Relaxed surfaces of Ba4Nb12O19 (Cmmm)

Miller indices refer to the conventional cell with roughly a = 53.3 Å, b = 4.2 Å, c = 4.2 Å. A slab's termination, or an adsorbate's site, needn't be the most stable one. Unless it was free, the lattice is the bulk crystal's, which may come from another functional.

A (100) slab with Ba2O7 beyond the crystal's formula (Ba14Nb36O64), relaxed in r2SCAN:
114
Lattice="4.2098 0 0 0 8.3927 0 0 0 58.5781" pbc="T T F"
Ba 2.105 0.071 7.986
O 0 6.672 8.038
O 0 1.703 8.123
Nb 0 6.368 9.826
Nb 0 2.275 9.864
O 0 4.179 9.923
O 2.105 2.078 9.989
O 2.105 6.358 9.97
O 0 8.298 10.156
Ba 2.105 0.024 11.938
O 0 2.117 11.905
Ba 2.105 4.258 11.899
O 0 6.191 11.949
O 2.105 2.103 13.937
O 2.105 6.29 13.945
O 0 8.389 13.935
Nb 0 2.1 14.017
O 0 4.191 13.951
Nb 0 6.283 14.016
Nb 0 0.002 16.036
Nb 2.105 2.097 16.035
Nb 0 4.196 16.046
Nb 2.105 6.293 16.045
O 2.105 8.392 16.049
O 2.105 4.195 16.057
Nb 0 2.095 18.033
Nb 0 6.294 18.033
O 0 -0.001 18.155
O 2.105 2.096 18.155
O 0 4.195 18.163
O 2.105 6.295 18.161
Ba 2.105 -0.001 20.095
Ba 2.105 4.195 20.094
O 0 2.096 20.184
O 0 6.295 20.185
O 0 -0.001 22.147
Nb 0 2.097 22.145
O 2.105 2.097 22.144
O 0 4.195 22.145
Nb 0 6.294 22.145
O 2.105 6.294 22.145
O 0 2.098 24.107
O 0 6.293 24.107
Ba 2.105 -0.001 24.197
Ba 2.105 4.196 24.197
O 0 0 26.138
O 2.105 2.098 26.119
O 0 4.196 26.138
O 2.105 6.294 26.119
Nb 0 2.098 26.261
Nb 0 6.294 26.261
O 2.105 0 28.081
O 2.105 4.196 28.081
Nb 0 0 28.248
Nb 2.105 2.098 28.22
Nb 0 4.196 28.248
Nb 2.105 6.294 28.22
Nb 0 2.098 30.33
Nb 0 6.295 30.33
Nb 2.105 0 30.358
Nb 2.105 4.197 30.358
O 2.105 2.098 30.497
O 2.105 6.295 30.497
Nb 0 0.001 32.317
Nb 0 4.197 32.317
O 0 2.099 32.44
O 0 6.295 32.44
O 2.105 0 32.459
O 2.105 4.197 32.459
Ba 2.105 2.099 34.381
Ba 2.105 6.295 34.381
O 0 0.001 34.471
O 0 4.197 34.471
Nb 0 0.001 36.433
O 2.105 0.001 36.433
O 0 2.099 36.433
Nb 0 4.197 36.433
O 2.105 4.197 36.434
O 0 6.295 36.431
O 0 -0.001 38.393
O 0 4.199 38.394
Ba 2.105 2.1 38.484
Ba 2.105 6.295 38.483
O 0 2.1 40.415
O 2.105 4.199 40.423
O 0 6.295 40.423
O 2.105 8.392 40.417
Nb 0 0 40.545
Nb 0 4.199 40.545
Nb 2.105 0.001 42.534
Nb 0 2.099 42.532
O 2.105 2.1 42.521
Nb 2.105 4.197 42.543
Nb 0 6.293 42.542
O 2.105 6.295 42.529
Nb 0 0.012 44.562
O 2.105 0.004 44.633
O 0 2.104 44.627
Nb 0 4.194 44.561
O 2.105 4.192 44.641
O 0 6.299 44.643
O 0 0.103 46.629
Ba 2.105 6.27 46.64
Ba 2.105 2.037 46.679
O 0 4.177 46.673
O 0 6.389 48.422
O 2.105 4.216 48.59
O 2.105 8.329 48.608
O 0 2.115 48.655
Nb 0 4.019 48.714
Nb 0 8.319 48.753
O 0 4.591 50.455
O 0 8.015 50.54
Ba 2.105 6.223 50.592

A (100) slab with Ba2Nb4O7 beyond the crystal's formula (Ba6Nb16O26), relaxed in r2SCAN:
48
Lattice="4.1963 0 0 0 4.2098 0 0 0 50.5564" pbc="T T F"
O 0 0 7.942
Ba 2.098 2.105 8.078
O 2.098 0 9.91
O 0 2.105 9.91
Nb 0 0 9.987
Nb 2.098 0 12.036
Nb 0 2.105 12.036
O 2.098 2.105 12.026
Nb 0 0 14.016
O 2.098 0 14.145
O 0 2.105 14.145
Ba 2.098 2.105 16.087
O 0 0 16.171
Nb 0 0 18.133
O 2.098 0 18.133
O 0 2.105 18.132
O 0 0 20.095
Ba 2.098 2.105 20.186
O 2.098 0 22.127
O 0 2.105 22.108
Nb 0 0 22.249
O 2.098 2.105 24.071
Nb 2.098 0 24.238
Nb 0 2.105 24.209
Nb 0 0 26.319
Nb 2.098 2.105 26.348
O 0 2.105 26.486
Nb 2.098 0 28.308
O 0 0 28.43
O 2.098 2.105 28.448
Ba 0 2.105 30.37
O 2.098 0 30.461
O 0 0 32.423
Nb 2.098 0 32.423
O 2.098 2.105 32.425
O 2.098 0 34.385
Ba 0 2.105 34.47
O 0 0 36.411
O 2.098 2.105 36.411
Nb 2.098 0 36.54
Nb 0 0 38.521
O 0 2.105 38.531
Nb 2.098 2.105 38.521
O 0 0 40.646
Nb 2.098 0 40.57
O 2.098 2.105 40.646
Ba 0 2.105 42.479
O 2.098 0 42.615

A (100) slab with Ba4Nb6O13 beyond the crystal's formula (Ba8Nb18O32), relaxed in r2SCAN:
58
Lattice="4.1963 0 0 0 4.2098 0 0 0 58.5781" pbc="T T F"
O 2.098 0 7.98
Ba 0 2.105 8.078
O 0 0 9.905
Nb 2.098 0 9.92
O 2.098 2.105 9.905
O 2.098 0 11.895
Ba 0 2.105 12.05
O 0 0 13.93
O 2.098 2.105 13.93
Nb 2.098 0 14.06
Nb 0 0 16.047
O 0 2.105 16.04
Nb 2.098 2.105 16.047
Nb 2.098 0 18.032
O 0 0 18.154
O 2.098 2.105 18.154
Ba 0 2.105 20.101
O 2.098 0 20.182
O 0 0 22.144
Nb 2.098 0 22.145
O 2.098 2.105 22.142
O 2.098 0 24.105
Ba 0 2.105 24.2
O 0 0 26.138
O 2.098 2.105 26.119
Nb 2.098 0 26.26
O 0 2.105 28.081
Nb 0 0 28.249
Nb 2.098 2.105 28.22
Nb 2.098 0 30.329
Nb 0 2.105 30.358
O 2.098 2.105 30.497
Nb 0 0 32.318
O 2.098 0 32.441
O 0 2.105 32.459
Ba 2.098 2.105 34.378
O 0 0 34.473
Nb 0 0 36.433
O 2.098 0 36.434
O 0 2.105 36.436
O 0 0 38.396
Ba 2.098 2.105 38.477
O 2.098 0 40.424
O 0 2.105 40.424
Nb 0 0 40.546
Nb 2.098 0 42.531
Nb 0 2.105 42.531
O 2.098 2.105 42.539
Nb 0 0 44.518
O 2.098 0 44.648
O 0 2.105 44.648
Ba 2.098 2.105 46.529
O 0 0 46.683
Nb 0 0 48.658
O 2.098 0 48.673
O 0 2.105 48.673
Ba 2.098 2.105 50.5
O 0 0 50.598
